Relaxed point defects in Ag3S2O7 (P-1)

Each is one defect in a periodic cell, named by the atoms that it adds and removes. Nearby atoms may have rearranged, and its site needn't be the most stable one. Unless it was free, the lattice is the bulk crystal's, which may come from another functional.

N in place of one O atom (Ag24NO55S16, charge -1), loosely relaxed in r2SCAN:
96
Lattice="-0.9493 9.6877 6.2453 -8.2518 -5.9967 6.553 10.3136 3.1932 5.5856" pbc="T T T"
O -0.627 2.644 3.194
S -2.756 -1.476 3.493
O 0.472 -0.254 3.944
Ag 2.409 3.502 4.231
O 0.81 5.245 4.326
O -2.88 -2.607 4.378
O -1.978 -0.281 4.359
Ag 2.634 0.818 4.875
S -0.487 -0.418 5.027
Ag 4.717 2.598 5.427
O 3.215 6.191 5.621
O -0.438 -1.693 5.677
O -0.56 0.743 5.898
Ag -2.736 1.861 5.958
Ag 8.48 3.191 6.079
O 6.31 4.293 6.052
Ag 1.023 2.476 6.383
O -1.164 3.608 6.449
O -4.956 -4.214 6.49
O -1.28 6.045 6.64
O -5.049 -1.796 6.834
S 6.218 5.461 6.912
Ag 3.094 4.224 6.972
S -1.244 4.779 7.309
S -4.887 -3.103 7.452
Ag -4.319 3.466 7.527
Ag 3.329 1.539 7.568
O 7.702 5.33 7.611
Ag -7.935 -4.289 7.655
Ag -0.475 8.664 7.822
O 0.243 4.647 7.991
O 5.243 5.306 7.98
O 1.115 6.98 7.961
N -3.413 -3.305 8.054
O -2.512 -0.924 8.143
Ag -4.043 0.74 8.088
O 0.879 0.897 8.343
O 4.677 8.574 8.272
O -2.211 4.633 8.385
O -5.921 -3.291 8.512
S 8.45 6.523 8.499
O -2.843 7.984 8.602
O -6.493 0.147 8.841
O 6.323 2.416 8.822
S 1.018 5.845 8.847
S -2.7 -2.148 8.93
O 2.265 5.163 9.088
O 2.559 9.457 9.131
O -1.413 -2.751 9.28
O -1.204 1.796 9.28
S 3.81 8.796 9.405
S 0.038 1.101 9.501
O -5.226 4.537 9.53
O 7.568 6.732 9.624
O 3.889 -1.066 9.66
O 7.004 10.05 9.9
S -7.341 0.375 9.988
O 3.292 2.244 9.96
O 0.174 6.065 9.997
O -3.534 -1.863 10.113
O 3.706 7.667 10.299
O 4.548 10.014 10.266
O -0.051 -0.042 10.374
O -4.123 1.634 10.445
O 0.838 2.291 10.364
Ag 5.255 5.948 10.401
Ag 1.556 -1.705 10.524
Ag 9.06 11.252 10.736
O -6.576 1.591 10.832
Ag -2.202 5.448 10.844
S 2.325 2.111 11.037
Ag 5.512 3.238 11.007
S 6.025 9.915 10.971
Ag -2.112 2.766 11.409
S -5.088 1.472 11.528
O 2.32 0.836 11.688
O 6.072 8.662 11.664
O 5.928 11.103 11.799
O 2.285 3.272 11.915
Ag 0.083 4.403 11.923
Ag -7.388 3.784 12.263
O -5.172 2.631 12.39
O 1.724 6.103 12.428
Ag 3.929 4.9 12.538
O 1.576 8.546 12.568
O -2.063 0.732 12.802
Ag -3.585 4.52 13.05
S 1.648 7.292 13.257
Ag -1.394 6.093 13.548
O 3.142 7.19 13.915
O 3.987 9.541 13.928
Ag -1.295 3.356 14.044
O 0.325 1.67 14.182
O 0.702 7.16 14.358
S 3.852 8.407 14.809
O 1.727 4.248 15.306

N in place of one O atom (Ag24NO55S16, charge +1, atomic moments summing to 1.6 μB), loosely relaxed in r2SCAN:
96
Lattice="-0.9493 9.6877 6.2453 -8.2518 -5.9967 6.553 10.3136 3.1932 5.5856" pbc="T T T"
O -0.548 2.761 3.032
S -2.765 -1.56 3.595
O 0.462 -0.225 3.928
O 0.743 5.314 4.303
O -1.978 -0.325 4.397
O -2.856 -2.665 4.52
Ag 2.281 3.598 4.467
Ag 2.597 0.871 4.901
S -0.47 -0.437 5.024
Ag 4.634 2.62 5.541
O -0.371 -1.731 5.637
O 3.143 6.256 5.626
O -0.542 0.693 5.933
Ag -2.732 1.86 5.927
Ag 8.406 2.922 6.217
O 6.304 4.22 6.168
O -1.125 3.525 6.491
Ag 1.037 2.406 6.576
O -1.321 5.96 6.634
O -4.912 -4.176 6.718
O -4.9 -1.728 6.915
S 6.222 5.448 6.947
Ag 3.087 4.257 7.103
S -1.238 4.71 7.325
Ag -4.281 3.485 7.517
S -4.924 -3.006 7.559
O 7.727 5.378 7.597
Ag 3.363 1.524 7.675
Ag -0.332 8.809 7.822
Ag -4.095 0.778 8.045
O 0.236 4.635 8.02
O 5.274 5.357 8.047
O 1.059 6.984 8.008
O -2.362 -0.869 8.147
O -3.288 -3.185 8.153
O 4.583 8.718 8.161
O 0.939 0.787 8.448
O -2.211 4.562 8.402
S 8.481 6.594 8.455
O -5.76 -3.109 8.726
O -2.881 7.858 8.691
O -6.504 0.189 8.828
O 6.303 2.315 8.925
S 0.982 5.845 8.887
N -1.023 -2.74 9.028
S -2.492 -2.059 8.95
O 2.233 5.179 9.143
O 2.446 9.524 9.058
O -1.117 1.789 9.322
S 3.696 8.846 9.297
O -5.178 4.505 9.496
S 0.105 1.068 9.591
O 7.675 6.757 9.642
O 3.985 -1.078 9.711
O 6.874 10.068 9.869
S -7.378 0.433 9.951
O 3.365 2.272 10.028
O 0.121 6.04 10.036
O 3.606 7.666 10.116
O -3.14 -1.89 10.219
O 4.423 10.028 10.242
Ag 0.928 -2.138 10.309
O -4.164 1.619 10.401
O 0.912 2.256 10.421
Ag 5.292 6.098 10.412
O -0.036 -0.033 10.511
Ag -2.169 5.342 10.697
O -6.626 1.649 10.804
Ag 9.024 11.041 10.828
Ag 5.475 3.383 10.904
S 5.889 9.896 10.935
S 2.4 2.124 11.105
Ag -2.022 2.65 11.365
S -5.134 1.514 11.487
O 5.947 8.625 11.592
O 2.455 0.86 11.775
O 5.798 11.061 11.803
Ag 0.15 4.385 11.931
O 2.315 3.292 11.964
Ag -7.677 3.871 12.017
O -5.202 2.708 12.31
O 1.772 6.108 12.373
Ag 3.927 4.982 12.498
O 1.68 8.553 12.502
O -2.102 0.671 12.75
Ag -3.637 4.372 12.805
Ag 1.999 -1.088 12.965
S 1.683 7.304 13.201
Ag -1.46 6.088 13.366
O 3.999 9.519 13.937
Ag -1.338 3.405 14.04
O 3.128 7.175 13.953
O 0.251 1.758 14.139
O 0.661 7.182 14.229
S 3.896 8.384 14.817
O 1.696 4.307 15.246

N in place of one O atom (Ag24NO55S16, atomic moments summing to 0.8 μB), loosely relaxed in r2SCAN:
96
Lattice="-0.9493 9.6877 6.2453 -8.2518 -5.9967 6.553 10.3136 3.1932 5.5856" pbc="T T T"
O -0.603 2.704 3.098
S -2.761 -1.484 3.512
O 0.466 -0.236 3.944
Ag 2.373 3.521 4.33
O 0.836 5.261 4.315
O -2.878 -2.607 4.412
O -1.985 -0.279 4.36
Ag 2.625 0.827 4.922
S -0.49 -0.41 5.027
Ag 4.704 2.607 5.482
O 3.229 6.217 5.636
O -0.435 -1.688 5.673
O -0.57 0.746 5.905
Ag -2.743 1.883 5.92
O 6.296 4.331 6.018
Ag 8.458 3.17 6.056
O -4.922 -4.226 6.471
Ag 1.019 2.467 6.466
O -1.164 3.612 6.46
O -1.288 6.049 6.671
O -5.007 -1.809 6.855
S 6.217 5.498 6.883
Ag 3.103 4.239 7.033
S -1.242 4.776 7.328
S -4.933 -3.121 7.442
Ag -4.316 3.49 7.507
Ag 3.339 1.536 7.615
O 7.707 5.372 7.561
Ag -7.979 -4.347 7.656
Ag -0.519 8.622 7.825
O -2.525 -0.997 8.036
Ag -4.053 0.764 8.044
O 0.251 4.644 8
O 5.254 5.341 7.962
O 1.114 6.984 8.009
N -3.462 -3.391 8.152
O 4.641 8.634 8.248
O 0.907 0.881 8.372
O -2.201 4.615 8.412
O -5.932 -3.336 8.502
S 8.453 6.564 8.453
O -2.857 7.964 8.618
O -6.462 0.166 8.832
O 6.312 2.398 8.838
S -2.65 -2.147 8.914
S 1.009 5.836 8.877
O 2.254 5.155 9.13
O 2.532 9.509 9.135
O -1.375 -2.752 9.25
O -1.185 1.754 9.306
S 3.782 8.839 9.392
S 0.059 1.062 9.529
O -5.228 4.513 9.531
O 7.601 6.729 9.608
O 3.888 -1.107 9.683
O 6.984 10.071 9.896
S -7.314 0.393 9.977
O 3.296 2.245 9.992
O 0.146 6.038 10.02
O -3.519 -1.878 10.061
O 3.688 7.7 10.271
O 4.531 10.047 10.261
O -0.036 -0.097 10.38
O -4.094 1.599 10.417
O 0.841 2.245 10.419
Ag 5.254 6.005 10.381
Ag 1.594 -1.742 10.522
Ag 9.063 11.217 10.736
O -6.547 1.606 10.824
Ag -2.174 5.469 10.84
Ag 5.484 3.293 10.944
S 6.004 9.942 10.968
S 2.337 2.078 11.075
Ag -2.12 2.777 11.375
S -5.057 1.479 11.507
O 2.366 0.793 11.708
O 6.049 8.692 11.665
O 5.908 11.135 11.794
Ag 0.115 4.366 11.93
O 2.288 3.226 11.967
O -5.111 2.667 12.339
Ag -7.383 3.727 12.295
O 1.746 6.094 12.391
Ag 3.92 4.921 12.505
O 1.587 8.536 12.563
O -2.078 0.77 12.771
Ag -3.629 4.589 13.044
S 1.656 7.273 13.234
Ag -1.347 6.09 13.519
O 3.13 7.167 13.924
O 3.967 9.521 13.949
Ag -1.36 3.363 14.038
O 0.28 1.731 14.157
O 0.685 7.122 14.316
S 3.846 8.38 14.823
O 1.753 4.262 15.298
